Relaxed point defects in Pt5In (Cmmm)

Each is one defect in a periodic cell, named by the atoms that it adds and removes. Nearby atoms may have rearranged, and its site needn't be the most stable one. Unless it was free, the lattice is the bulk crystal's, which may come from another functional.

One interstitial B atom (BIn8Pt40), relaxed in r2SCAN with the lattice free:
49
Lattice="-4.0193 0 7.9715 6.0305 -6.0235 3.9865 12.061 0 7.973" pbc="T T T"
Pt 0.007 -0.001 0.013
In 2.035 -0.004 2.029
Pt 4.023 -3.975 4.003
Pt 2.032 -2.032 4.01
Pt 5.965 -2.037 4
Pt 0.019 -0.001 3.992
Pt 6.029 -4.049 6.007
Pt 0.012 -1.968 5.981
Pt 4.028 -1.974 6.007
In -1.996 -0.004 5.956
Pt 8.065 -1.977 6.074
Pt 10.07 -6.006 7.99
Pt 4.033 -3.98 7.97
Pt 8.067 -3.98 7.988
Pt 12.079 -3.947 7.985
Pt 2.016 -2.027 7.974
Pt 6.05 -2.036 7.979
Pt 10.084 -2.027 7.984
Pt 0.032 -0.001 7.971
Pt 4.034 -1.977 9.883
In 8.067 -6.015 9.971
In 12.07 -5.988 9.992
Pt 2.005 -4.04 9.958
Pt 6.071 -4.049 9.95
Pt 10.076 -4.008 9.96
Pt 14.089 -4.001 9.988
Pt 0.004 -1.971 9.968
Pt 8.071 -1.974 9.95
Pt 12.088 -1.968 9.976
Pt 10.072 -5.984 11.95
Pt 10.068 -2.032 11.947
Pt 14.088 -5.984 11.981
Pt 4.04 -4.101 11.965
Pt 8.077 -3.975 11.955
Pt 12.08 -3.945 11.965
B 4.04 -2.01 11.965
Pt 6.135 -2.037 11.957
In 8.052 -5.997 13.945
In 12.09 -5.988 13.938
Pt 10.071 -4.001 13.943
In 16.093 -6.015 13.96
Pt 6.076 -4.04 13.971
Pt 14.085 -4.008 13.971
Pt 8.076 -1.971 13.961
Pt 14.091 -6.006 15.941
Pt 12.082 -3.947 15.946
Pt 10.071 -5.926 15.951
Pt 10.071 -2.022 15.951
In 12.089 -5.997 17.957

One interstitial H atom (HIn12Pt60), relaxed in r2SCAN with the lattice free:
73
Lattice="6.043 -6.014 7.8988 6.0404 6.0114 7.8988 0.0053 -24.0508 15.7977" pbc="T T T"
Pt 2.012 -2.058 3.932
Pt 2.016 -4.047 5.905
Pt 4.026 -1.99 5.905
Pt 4.031 1.963 5.912
Pt 2.013 -9.991 7.878
Pt 2.015 -6.028 7.884
Pt 4.023 -3.979 7.886
Pt 4.027 -0.01 7.884
In 2.02 -12.03 9.856
Pt 4.025 -10.055 9.858
Pt 6.043 -8.004 9.859
In 4.024 -6.033 9.856
Pt 6.025 -4.055 9.854
In 6.021 0.01 9.862
Pt 2.023 -14.081 11.83
Pt 4.026 -12.034 11.837
Pt 6.042 -9.99 11.836
Pt 4.028 -8.076 11.838
Pt 6.024 -6.04 11.835
Pt 6.025 -2.057 11.835
Pt 8.055 -0.012 11.832
Pt 7.989 -4.035 11.892
Pt 2.018 -16.067 13.806
Pt 4.03 -14.021 13.806
In 6.048 -12.042 13.803
Pt 4.034 -10.062 13.812
Pt 6.045 -8.005 13.811
In 8.055 -6.043 13.823
Pt 6.014 -4.057 13.822
Pt 8.051 -1.989 13.81
In 10.07 0.003 13.823
Pt 2.008 -18.033 15.768
Pt 4.026 -16.003 15.791
Pt 6.046 -14.09 15.782
Pt 4.039 -12.056 15.768
Pt 6.06 -9.993 15.769
Pt 8.062 -8.073 15.784
Pt 6.039 -6.026 15.789
Pt 10.072 -2.061 15.777
Pt 4.1 -22.131 17.709
In 2.022 -24.058 17.757
Pt 6.062 -20.022 17.753
In 4.028 -18.056 17.757
Pt 6.044 -16.073 17.757
Pt 8.062 -14.022 17.757
In 6.064 -12.062 17.761
Pt 8.059 -10.064 17.756
Pt 10.069 -8.001 17.756
H 3.025 -21.057 18.765
Pt 4.033 -24.065 19.731
Pt 6.063 -22.02 19.734
Pt 6.064 -18.037 19.734
Pt 8.06 -16.001 19.737
Pt 6.046 -14.087 19.735
Pt 8.062 -12.043 19.736
Pt 10.064 -9.996 19.729
Pt 4.098 -20.042 19.791
In 6.042 -24.061 21.702
Pt 6.074 -20.02 21.721
In 8.065 -18.047 21.712
Pt 6.042 -16.072 21.71
Pt 8.053 -14.015 21.711
In 10.066 -12.044 21.712
Pt 6.03 -26.109 23.668
Pt 6.045 -22.013 23.681
Pt 8.064 -20.1 23.69
Pt 6.049 -18.051 23.688
Pt 8.059 -16.009 23.676
Pt 10.072 -14.082 23.676
Pt 7.993 -25.997 25.608
Pt 8.059 -22.088 25.659
Pt 10.074 -20.029 25.659
Pt 10.075 -22.019 27.628

One interstitial N atom (In12NPt60), relaxed in r2SCAN with the lattice free:
73
Lattice="-6.0383 6.0115 -7.9245 -6.0625 -6.0361 -7.9245 -24.2016 -0.0492 -15.8489" pbc="T T T"
In -34.304 -0.091 -29.711
Pt -32.221 -0.114 -27.711
In -30.235 -0.07 -25.738
Pt -28.199 -0.064 -23.754
Pt -30.247 1.99 -23.791
Pt -28.241 3.917 -23.774
N -27.236 -3.064 -22.832
Pt -24.199 -2.005 -21.807
In -26.206 -0.026 -21.787
In -22.172 -0.03 -21.797
Pt -28.245 1.927 -21.809
Pt -24.194 1.944 -21.802
Pt -26.203 3.992 -21.809
Pt -26.143 -4.185 -21.665
Pt -28.33 -1.943 -21.665
Pt -24.175 -4.036 -19.79
Pt -26.226 -2.082 -19.804
Pt -22.187 -2.103 -19.833
Pt -24.205 -0.054 -19.837
Pt -20.177 -0.031 -19.815
Pt -26.242 1.999 -19.845
Pt -22.188 2.004 -19.81
Pt -24.19 3.91 -19.813
Pt -24.209 -2.045 -17.852
In -22.198 -0.094 -17.884
Pt -24.289 1.9 -17.888
Pt -22.183 -4.086 -17.822
Pt -20.189 -2.018 -17.822
In -18.175 -0.022 -17.813
Pt -20.168 1.947 -17.842
Pt -22.18 3.997 -17.842
Pt -22.362 1.904 -16.006
Pt -19.985 4.04 -16.006
Pt -16.136 -3.992 -15.865
Pt -18.163 -2.082 -15.867
Pt -16.136 -0.037 -15.865
Pt -18.126 2.017 -15.856
Pt -20.169 -4.009 -15.85
Pt -20.211 -0.028 -15.829
Pt -16.114 3.961 -15.842
Pt -14.131 -4.053 -13.873
Pt -16.14 -2.026 -13.873
Pt -12.115 -2.011 -13.878
In -18.109 -0.079 -13.886
In -14.137 -0.037 -13.873
Pt -12.111 1.937 -13.883
Pt -16.142 1.955 -13.875
Pt -14.105 4.013 -13.875
Pt -12.119 -3.977 -11.888
Pt -14.121 -2.072 -11.886
Pt -10.067 -2.066 -11.92
Pt -16.132 -0.036 -11.89
Pt -12.104 -0.013 -11.913
Pt -14.122 2.035 -11.909
Pt -10.083 2.015 -11.88
Pt -12.134 3.969 -11.866
Pt -12.02 -1.967 -9.963
In -14.111 0.026 -9.96
Pt -10.095 -4.029 -9.899
Pt -8.075 -2.026 -9.899
In -10.057 -0.004 -9.928
Pt -12.1 1.977 -9.928
Pt -8.053 1.968 -9.924
Pt -10.093 4.025 -9.924
Pt -8.095 -4.004 -7.918
Pt -6.083 -2.06 -7.932
Pt -12.055 0.027 -7.95
Pt -8.072 -0.006 -7.941
Pt -8.073 3.949 -7.94
Pt -6.091 5.966 -7.95
In -6.099 0.036 -5.961
Pt -4.088 0.047 -3.938
In -2.05 -0.015 -2.003

One interstitial O atom (In12OPt60), relaxed in r2SCAN with the lattice free:
73
Lattice="-6.0288 -6.0116 7.9159 6.0424 -6.0402 -7.9268 0.0518 -24.0888 15.8393" pbc="T T T"
Pt 4.006 -8.105 -3.942
Pt 3.987 -10.117 -1.963
Pt 1.979 -7.936 -2.036
Pt 2.043 -4.058 -1.974
Pt 4.161 -12.255 -0.168
Pt 1.852 -9.827 -0.141
Pt 4.055 -16.039 0.009
Pt 0.036 -12.025 -0.014
Pt 1.995 -6.011 0.005
O 3.082 -10.979 0.962
In 4.055 -18.088 1.96
Pt 2.033 -16.087 1.97
Pt -0.052 -14.09 1.973
Pt 0.021 -10.065 1.956
In -0.005 -6.011 1.987
In 1.869 -12.234 2.151
Pt 2.053 -18.07 3.929
Pt -1.989 -10.015 3.923
Pt 0.031 -8.093 3.937
Pt 4.077 -20.037 4.043
Pt -0.004 -16.047 3.972
Pt 2.009 -14.167 4.016
Pt -0.059 -12.073 4.01
Pt -2.002 -6.033 3.966
Pt 4.064 -22.106 5.924
Pt 2.051 -20.053 5.937
In 0.084 -18.079 5.886
Pt 0.029 -10.083 5.925
Pt -1.959 -8.083 5.88
In -4.033 -6.023 5.926
Pt 2.034 -16.107 5.964
Pt -0.011 -14.064 5.969
In -2.011 -12.045 5.969
Pt 4.064 -28.058 7.922
Pt 0.053 -24.096 7.907
Pt 4.048 -24.085 7.908
Pt 2.061 -22.067 7.909
Pt 0.083 -20.175 7.895
Pt -2.008 -14.093 7.919
Pt -4.006 -8.069 7.91
Pt 0.028 -16.037 7.954
In 4.091 -30.137 9.876
Pt 2.067 -28.13 9.891
Pt 0.104 -26.009 9.907
In 2.076 -24.072 9.906
Pt 0.039 -22.115 9.896
Pt -1.977 -20.036 9.873
In 0.042 -18.077 9.901
Pt -4.017 -14.011 9.875
Pt -1.777 -15.906 10.071
Pt 2.075 -30.1 11.845
Pt 0.121 -28.004 11.936
Pt 2.095 -26.128 11.882
Pt 0.047 -24.062 11.886
Pt -1.985 -22.037 11.861
Pt 0.011 -20.095 11.854
Pt -1.98 -18.025 11.854
Pt -3.974 -15.994 11.86
In 0.035 -30.082 13.826
Pt -0.02 -22.062 13.819
Pt -2.007 -20.022 13.831
In -4.003 -18.059 13.833
Pt 0.073 -26.05 13.888
In -1.974 -24.06 13.888
Pt -0.021 -32.076 15.799
Pt 0.042 -28.069 15.833
Pt -1.967 -26.145 15.827
Pt -3.99 -20.094 15.832
Pt -3.976 -24.092 15.858
Pt -1.958 -32.09 17.811
Pt -1.976 -28.13 17.829
Pt -3.975 -26.069 17.816
Pt -3.993 -28.049 19.804

One interstitial He atom (HeIn12Pt60), relaxed in r2SCAN with the lattice free:
73
Lattice="6.0557 -6.0262 7.906 6.0557 6.0262 7.906 -24.223 0 -15.8119" pbc="T T T"
In -22.211 -0.016 -13.876
Pt -20.207 -0.016 -11.875
In -18.162 -0.016 -9.927
Pt -16.194 -0.016 -7.963
Pt -18.152 -2.075 -7.928
Pt -18.152 2.044 -7.928
Pt -16.156 3.955 -7.943
In -14.186 -0.016 -6.115
Pt -14.128 -4.089 -5.964
In -10.005 -0.016 -6.021
Pt -14.128 4.058 -5.964
Pt -16.138 -1.998 -5.933
Pt -12.16 -1.954 -5.883
Pt -12.16 1.922 -5.883
Pt -16.138 1.967 -5.933
Pt -12.085 -4.014 -3.969
Pt -14.18 -2.262 -3.97
Pt -10.008 -2.152 -3.969
He -13.754 -0.016 -3.963
Pt -11.661 -0.016 -3.971
Pt -8.034 -0.016 -3.969
Pt -10.008 2.121 -3.969
Pt -14.18 2.231 -3.97
Pt -12.085 3.983 -3.969
Pt -12.161 -1.953 -2.056
Pt -12.161 1.922 -2.056
Pt -10.094 -4.055 -1.989
Pt -8.043 -1.995 -1.999
In -6.044 -0.016 -1.984
Pt -8.043 1.964 -1.999
Pt -10.094 4.023 -1.989
In -10.006 -0.016 -1.918
Pt -8.074 -3.961 -0.028
Pt -4.044 -3.986 0.004
Pt -6.041 -2.076 -0.01
Pt -12.09 -0.016 -0.031
Pt -8.038 -0.016 0.004
Pt -4.084 -0.016 0.026
Pt -10.1 2.04 -0.037
Pt -6.041 2.044 -0.01
Pt -8.074 3.93 -0.028
Pt -4.044 3.955 0.004
Pt 0.003 -1.997 1.937
In -2.013 -0.016 1.936
Pt 0.003 1.966 1.937
Pt -1.987 -4.062 1.967
Pt -4.038 -2.003 1.957
In -6.051 -0.016 1.989
Pt -4.038 1.972 1.957
Pt -1.987 4.031 1.967
Pt 0.005 -3.953 3.937
Pt -1.994 -2.017 3.937
Pt 1.964 -2 3.937
Pt -4.007 -0.016 3.937
Pt -0.009 -0.016 3.937
Pt -1.994 1.985 3.937
Pt 1.964 1.968 3.937
Pt 0.005 3.921 3.937
Pt 2.03 -4.06 5.901
Pt 0.003 -1.997 5.938
Pt 4.039 -1.969 5.932
In -2.013 -0.016 5.938
In 2.012 -0.016 5.938
Pt 4.039 1.938 5.932
Pt 0.003 1.966 5.938
Pt 2.03 4.029 5.901
Pt 4.038 -3.96 7.903
Pt 0.021 -0.016 7.905
Pt 4.075 -0.016 7.87
Pt 4.038 3.929 7.903
In 6.067 -0.016 9.858
Pt 8.015 -0.016 11.843
In 10.036 -0.016 13.994
